Relaxed surfaces of Ba2PdO3 (Immm)

Miller indices refer to the conventional cell with roughly a = 3.9 Å, b = 4.1 Å, c = 13.4 Å. A slab's termination, or an adsorbate's site, needn't be the most stable one. Unless it was free, the lattice is the bulk crystal's, which may come from another functional.

A (001) slab (4 Ba, 6 O and 2 Pd atoms), relaxed in r2SCAN:
12
Lattice="3.8471 0 0 0 4.1016 0 0 0 26.5727" pbc="T T F"
O 0 0 7.926
Ba 1.924 2.051 7.998
O 0 2.051 9.874
Pd 0 0 9.967
Ba 1.924 2.051 11.887
O 0 0 12.039
O 1.924 2.051 14.533
Ba 0 0 14.686
Pd 1.924 2.051 16.606
O 1.924 0 16.699
Ba 0 0 18.575
O 1.924 2.051 18.647

A (001) slab with CO added as an adsorbate (16 Ba, 1 C, 25 O and 8 Pd atoms), relaxed in r2SCAN with the first 24 atoms held:
50
Lattice="0 8.2031 0 -7.6942 -4.1016 0 0 0 26.5727" pbc="T T F"
Ba -5.771 -2.051 6.748
O -3.847 0 6.676
O 0 0 6.676
Ba -5.771 2.051 6.748
Ba -1.924 2.051 6.748
O -3.847 4.102 6.676
O 0 4.102 6.676
Ba -1.924 6.152 6.748
O -3.847 -2.051 8.624
O -3.847 2.051 8.624
O 0 2.051 8.624
O 0 6.152 8.624
Pd -3.847 0 8.717
Pd 0 0 8.717
Pd -3.847 4.102 8.717
Pd 0 4.102 8.717
Ba -5.771 -2.051 10.637
Ba -5.771 2.051 10.637
Ba -1.924 2.051 10.637
Ba -1.924 6.152 10.637
O -3.847 0 10.789
O 0 0 10.789
O -3.847 4.102 10.789
O 0 4.102 10.789
O -5.77 -2.099 13.26
O -1.937 2.047 13.282
O -5.769 2.099 13.283
O -1.91 6.152 13.282
Ba -7.682 -0.013 13.437
Ba -3.857 -0.013 13.438
Ba -0.019 0.014 13.444
Ba -3.827 4.115 13.444
Pd -5.771 -2.064 15.335
Pd -5.771 2.07 15.319
O -5.77 -0.007 15.389
O -2.041 -0.006 15.442
Pd -1.946 2.046 15.355
O -1.804 4.096 15.426
Pd -1.903 6.148 15.354
O -5.774 4.095 15.581
O -5.771 -2.02 17.358
Ba -3.818 -0.113 17.388
Ba -0.05 0.103 17.402
O -1.938 2.045 17.39
Ba -0.028 3.99 17.384
Ba -3.799 4.204 17.4
O -1.91 6.14 17.39
O -5.77 1.814 17.451
C -5.772 2.05 18.794
O -5.77 3.23 19.19

A (001) slab with CO added as an adsorbate (16 Ba, 1 C, 25 O and 8 Pd atoms), relaxed in r2SCAN with the first 24 atoms held:
50
Lattice="0 8.2031 0 -7.6942 -4.1016 0 0 0 26.5727" pbc="T T F"
Ba -5.771 -2.051 6.748
O -3.847 0 6.676
O 0 0 6.676
Ba -5.771 2.051 6.748
Ba -1.924 2.051 6.748
O -3.847 4.102 6.676
O 0 4.102 6.676
Ba -1.924 6.152 6.748
O -3.847 -2.051 8.624
O -3.847 2.051 8.624
O 0 2.051 8.624
O 0 6.152 8.624
Pd -3.847 0 8.717
Pd 0 0 8.717
Pd -3.847 4.102 8.717
Pd 0 4.102 8.717
Ba -5.771 -2.051 10.637
Ba -5.771 2.051 10.637
Ba -1.924 2.051 10.637
Ba -1.924 6.152 10.637
O -3.847 0 10.789
O 0 0 10.789
O -3.847 4.102 10.789
O 0 4.102 10.789
O -5.75 -2.048 13.278
O -5.767 2.051 13.282
O -1.905 2.051 13.268
O -1.937 6.153 13.254
Ba -3.85 0.016 13.439
Ba -3.851 4.089 13.439
Ba -0.006 4.115 13.446
Ba -0.005 8.193 13.445
Pd -5.749 -2.048 15.314
Pd -1.936 2.054 15.336
Pd -1.948 6.156 15.322
O -1.932 0.004 15.438
Pd -5.777 2.053 15.362
O -1.939 4.104 15.435
O -5.788 0.001 15.523
O -5.79 4.105 15.519
O -1.928 6.156 17.34
O -6.074 -2.047 17.426
Ba -3.82 0.07 17.387
O -5.798 2.054 17.396
O -2.003 2.055 17.366
Ba -3.822 4.042 17.388
Ba -0.103 4.192 17.392
Ba -0.103 8.118 17.39
C -5.84 -2.044 18.773
O -4.661 -2.042 19.16

A (001) slab (16 Ba, 24 O and 8 Pd atoms), relaxed in HSE06+D4 with the first 24 atoms held:
48
Lattice="0 8.2031 0 -7.6942 -4.1016 0 0 0 26.5727" pbc="T T F"
Ba -5.771 -2.051 6.748
O -3.847 0 6.676
O 0 0 6.676
Ba -5.771 2.051 6.748
Ba -1.924 2.051 6.748
O -3.847 4.102 6.676
O 0 4.102 6.676
Ba -1.924 6.152 6.748
O -3.847 -2.051 8.624
O -3.847 2.051 8.624
O 0 2.051 8.624
O 0 6.152 8.624
Pd -3.847 0 8.717
Pd 0 0 8.717
Pd -3.847 4.102 8.717
Pd 0 4.102 8.717
Ba -5.771 -2.051 10.637
Ba -5.771 2.051 10.637
Ba -1.924 2.051 10.637
Ba -1.924 6.152 10.637
O -3.847 0 10.789
O 0 0 10.789
O -3.847 4.102 10.789
O 0 4.102 10.789
O -5.771 -2.051 13.236
O -5.771 2.051 13.236
O -1.924 2.051 13.236
O -1.924 6.152 13.236
Ba -3.847 0 13.384
Ba 0 0 13.384
Ba -3.847 4.102 13.384
Ba 0 4.102 13.384
Pd -5.771 -2.051 15.288
Pd -5.771 2.051 15.288
Pd -1.924 2.051 15.288
Pd -1.924 6.152 15.288
O -5.771 0 15.359
O -1.924 0 15.359
O -5.771 4.102 15.359
O -1.924 4.102 15.359
Ba -3.847 0 17.229
Ba 0 0 17.229
Ba -3.847 4.102 17.229
Ba 0 4.102 17.229
O -5.771 -2.051 17.306
O -5.771 2.051 17.306
O -1.924 2.051 17.306
O -1.924 6.152 17.306

A (001) slab with CO added as an adsorbate (16 Ba, 1 C, 25 O and 8 Pd atoms), relaxed in HSE06+D4 with the first 24 atoms held:
50
Lattice="0 8.2031 0 -7.6942 -4.1016 0 0 0 26.5727" pbc="T T F"
Ba -5.771 -2.051 6.748
O -3.847 0 6.676
O 0 0 6.676
Ba -5.771 2.051 6.748
Ba -1.924 2.051 6.748
O -3.847 4.102 6.676
O 0 4.102 6.676
Ba -1.924 6.152 6.748
O -3.847 -2.051 8.624
O -3.847 2.051 8.624
O 0 2.051 8.624
O 0 6.152 8.624
Pd -3.847 0 8.717
Pd 0 0 8.717
Pd -3.847 4.102 8.717
Pd 0 4.102 8.717
Ba -5.771 -2.051 10.637
Ba -5.771 2.051 10.637
Ba -1.924 2.051 10.637
Ba -1.924 6.152 10.637
O -3.847 0 10.789
O 0 0 10.789
O -3.847 4.102 10.789
O 0 4.102 10.789
O -5.771 -2.094 13.212
O -1.938 2.049 13.238
O -1.909 6.153 13.238
O -5.771 2.098 13.253
Ba -3.836 -0.016 13.388
Ba -0.016 0.015 13.395
Ba -3.832 4.117 13.394
Ba -0.011 4.085 13.388
Pd -5.77 2.064 15.248
Pd -5.771 -2.058 15.261
O -5.77 -0.001 15.28
Pd -1.944 2.048 15.292
Pd -1.904 6.149 15.292
O -1.952 -0.003 15.356
O -1.895 4.099 15.351
O -5.772 4.09 15.476
O -5.771 -2.009 17.258
Ba -3.81 -0.109 17.303
Ba -0.042 0.113 17.324
O -5.769 1.788 17.327
O -1.922 2.044 17.303
Ba -0.037 3.994 17.302
Ba -3.805 4.212 17.323
O -1.926 6.143 17.302
C -5.773 2.012 18.673
O -5.773 3.2 19.043

A (001) slab with CO added as an adsorbate (16 Ba, 1 C, 25 O and 8 Pd atoms), relaxed in HSE06+D4 with the first 24 atoms held:
50
Lattice="0 8.2031 0 -7.6942 -4.1016 0 0 0 26.5727" pbc="T T F"
Ba -5.771 -2.051 6.748
O -3.847 0 6.676
O 0 0 6.676
Ba -5.771 2.051 6.748
Ba -1.924 2.051 6.748
O -3.847 4.102 6.676
O 0 4.102 6.676
Ba -1.924 6.152 6.748
O -3.847 -2.051 8.624
O -3.847 2.051 8.624
O 0 2.051 8.624
O 0 6.152 8.624
Pd -3.847 0 8.717
Pd 0 0 8.717
Pd -3.847 4.102 8.717
Pd 0 4.102 8.717
Ba -5.771 -2.051 10.637
Ba -5.771 2.051 10.637
Ba -1.924 2.051 10.637
Ba -1.924 6.152 10.637
O -3.847 0 10.789
O 0 0 10.789
O -3.847 4.102 10.789
O 0 4.102 10.789
O -5.771 2.051 13.236
O -1.892 2.051 13.227
O -1.938 6.152 13.213
O -5.737 -2.051 13.255
Ba -3.847 0.016 13.391
Ba -3.847 4.086 13.391
Ba -0.011 4.117 13.396
Ba -0.011 8.188 13.396
Pd -5.773 -2.051 15.251
O -1.937 0 15.349
Pd -5.79 2.051 15.294
Pd -1.94 2.051 15.275
O -1.937 4.101 15.349
Pd -1.943 6.152 15.262
O -5.776 -0.006 15.411
O -5.776 4.108 15.41
O -6.154 -2.051 17.3
Ba -3.825 0.071 17.301
O -5.818 2.051 17.3
O -2.035 2.051 17.281
Ba -3.825 4.031 17.301
Ba -0.116 4.197 17.318
O -1.911 6.152 17.257
Ba -0.116 8.107 17.318
C -5.895 -2.051 18.633
O -4.695 -2.051 18.96
